Relaxed crystal structures

BaMgO2 (P3121), relaxed in r2SCAN+rVV10:
{"group": "P3_121", "cell": {"a": 5.881, "c": 6.728}, "sites": [["Mg", "3a", 0.4241, 0, "1/3"], ["Ba", "3b", 0.3448, 0, "5/6"], ["O", "6c", 0.4284, 0.2982, 0.2069]]}

Mg3Ge2O5(OH)4 (P31m), relaxed in r2SCAN+rVV10:
{"group": "P31m", "cell": {"a": 5.4, "c": 7.396}, "sites": [["Mg", "3c", 0.33, 0, 0.466], ["Ge", "2b", "1/3", "2/3", 0.0772], ["O", "2b", "1/3", "2/3", 0.3087], ["O", "3c", 0.5811, 0, 0.9823], ["O", "3c", 0.6647, 0, 0.5934], ["O", "1a", 0, 0, 0.3132], ["H", "3c", 0.6575, 0, 0.7237], ["H", "1a", 0, 0, 0.1833]]}

Mg(OH)F (Pnma), relaxed in r2SCAN:
{"group": "Pnma", "cell": {"a": 10.104, "b": 3.083, "c": 4.611}, "sites": [["Mg", "4c", 0.1322, 0.25, 0.9932], ["O", "4c", 0.9529, 0.25, 0.782], ["F", "4c", 0.7923, 0.25, 0.2469], ["H", "4c", 0.9353, 0.25, 0.5771]]}

Cs2Mg2(NH2)Cl5 (Amm2), relaxed in r2SCAN+rVV10:
{"group": "Amm2", "cell": {"a": 6.058, "b": 7.446, "c": 11.91}, "sites": [["Cs", "2a", 0, 0, 0.667], ["Cs", "2b", 0.5, 0, 0.3543], ["Mg", "4c", 0.2442, 0, 0.0173], ["N", "2a", 0, 0, 0.1395], ["H", "4d", 0, 0.106, 0.1933], ["Cl", "4d", 0, 0.2374, 0.9207], ["Cl", "2b", 0.5, 0, 0.8545], ["Cl", "4e", 0.5, 0.2335, 0.0992]]}

Cs2Mg2(NH2)Br5 (Amm2), relaxed in r2SCAN+rVV10:
{"group": "Amm2", "cell": {"a": 6.321, "b": 7.828, "c": 12.51}, "sites": [["Cs", "2a", 0, 0, 0.667], ["Cs", "2b", 0.5, 0, 0.3571], ["Mg", "4c", 0.2417, 0, 0.0166], ["N", "2a", 0, 0, 0.1276], ["H", "4d", 0, 0.1014, 0.1784], ["Br", "4d", 0, 0.2468, 0.9157], ["Br", "2b", 0.5, 0, 0.8516], ["Br", "4e", 0.5, 0.2374, 0.1036]]}

Mg3CH3Br5 (P31m), relaxed in r2SCAN+rVV10:
{"group": "P31m", "cell": {"a": 6.471, "c": 6.318}, "sites": [["Mg", "3c", 0.3016, 0, 0], ["C", "1a", 0, 0, 0.2188], ["H", "3c", 0.8487, 0, 0.2989], ["Br", "2b", "1/3", "2/3", 0.2342], ["Br", "3c", 0.6587, 0, 0.7539]]}

Cs3Mg3CH3Br8 (Ama2), relaxed in r2SCAN+rVV10:
{"group": "Ama2", "cell": {"a": 18.977, "b": 12.973, "c": 7.652}, "sites": [["Cs", "4b", 0.25, 0.6462, 0], ["Cs", "8c", 0.0792, 0.3342, -0.0097], ["Mg", "4a", 0, 0, -0.0103], ["Mg", "8c", 0.1735, -0.0099, -0.008], ["C", "4b", 0.25, 0.1242, -0.0118], ["H", "4b", 0.25, 0.1658, 0.1126], ["H", "8c", 0.2052, 0.157, 0.916], ["Br", "4b", 0.25, 0.8926, 0.2407], ["Br", "4b", 0.25, 0.8925, 0.7452], ["Br", "8c", 0.0806, 0.834, -0.0078], ["Br", "8c", 0.0887, 0.0796, 0.2273], ["Br", "8c", 0.086, 0.0765, 0.7468]]}

Rb3Mg3CH3Br8 (Ama2), relaxed in r2SCAN+rVV10:
{"group": "Ama2", "cell": {"a": 18.845, "b": 12.699, "c": 7.497}, "sites": [["Rb", "4b", 0.25, 0.6343, 0], ["Rb", "8c", 0.0805, 0.3308, -0.0135], ["Mg", "4a", 0, 0, -0.0139], ["Mg", "8c", 0.1732, -0.0193, -0.0123], ["C", "4b", 0.25, 0.1166, -0.0124], ["H", "4b", 0.25, 0.1558, 0.1175], ["H", "8c", 0.2049, 0.152, 0.9167], ["Br", "4b", 0.25, 0.8777, 0.2387], ["Br", "4b", 0.25, 0.8783, 0.7392], ["Br", "8c", 0.0761, 0.8266, -0.011], ["Br", "8c", 0.0908, 0.0756, 0.2282], ["Br", "8c", 0.0882, 0.0712, 0.7361]]}

Rb3Mg3H2Br7 (Cmcm), relaxed in r2SCAN+rVV10:
{"group": "Cmcm", "cell": {"a": 7.249, "b": 12.818, "c": 18.337}, "sites": [["Rb", "4c", 0, 0.6671, 0.25], ["Rb", "8f", 0, 0.3504, 0.0825], ["Mg", "4a", 0, 0, 0], ["Mg", "8f", 0, 0.0409, 0.1764], ["H", "8g", 0.1778, 1.0146, 0.25], ["Br", "4c", 0, 0.2369, 0.25], ["Br", "8f", 0, 0.8594, 0.1087], ["Br", "16h", 0.2486, 0.1033, 0.0779]]}

Rb3Mg3CH3Cl8 (Pmm2), relaxed in r2SCAN+rVV10:
{"group": "Pmm2", "cell": {"a": 14.455, "b": 5.067, "c": 5.072}, "sites": [["Rb", "1b", 0, 0.5, 0.5], ["Rb", "2f", 0.3326, 0.5, 0.5406], ["Mg", "2e", 0.1574, 0, 0.0389], ["Mg", "1c", 0.5, 0, 0.0414], ["C", "1a", 0, 0, 0.0436], ["H", "1a", 0, 0, 0.2561], ["H", "2g", 0, 0.1849, 0.9393], ["Cl", "2e", 0.1617, 0, 0.5421], ["Cl", "2f", 0.1629, 0.5, 0.0363], ["Cl", "2e", 0.33, 0, 0.0424], ["Cl", "1c", 0.5, 0, 0.5416], ["Cl", "1d", 0.5, 0.5, 0.0412]]}

Rb3Mg3CH3Br8 (Pnma), relaxed in r2SCAN+rVV10:
{"group": "Pnma", "cell": {"a": 9.447, "b": 12.391, "c": 15.117}, "sites": [["Rb", "4c", 0.4552, 0.25, 0.8201], ["Rb", "8d", 0.446, 0.588, 0.8257], ["Mg", "4c", 0.1411, 0.25, 0.0376], ["Mg", "8d", 0.1675, 0.5721, 0.0481], ["C", "4c", 0.047, 0.25, 0.9059], ["H", "4c", 0.1457, 0.25, 0.8673], ["H", "8d", -0.0094, 0.32, 0.8776], ["Br", "4c", 0.2613, 0.25, 0.1958], ["Br", "8d", 0.2657, 0.5822, 0.2055], ["Br", "4c", 0.1912, 0.25, 0.4978], ["Br", "8d", 0.1709, 0.5842, 0.4897], ["Br", "8d", 0.0266, 0.578, 0.8992]]}

Rb3Mg3CH3Br8 (Ama2), relaxed in r2SCAN+rVV10:
{"group": "Ama2", "cell": {"a": 18.318, "b": 12.799, "c": 7.54}, "sites": [["Rb", "4b", 0.25, 0.0129, 0.01], ["Rb", "8c", 0.0827, 0.3303, -0.0011], ["Mg", "4a", 0, 0, -0.0035], ["Mg", "8c", 0.1703, 0.6699, 0.0013], ["C", "4b", 0.25, 0.5352, 0.0013], ["H", "4b", 0.25, 0.4951, 0.1292], ["H", "8c", 0.2038, 0.5011, 0.9287], ["Br", "4b", 0.25, 0.7725, 0.2495], ["Br", "4b", 0.25, 0.7702, 0.7534], ["Br", "8c", 0.0726, 0.8226, -0.0008], ["Br", "8c", 0.0913, 0.5705, 0.2471], ["Br", "8c", 0.0877, 0.5766, 0.7444]]}
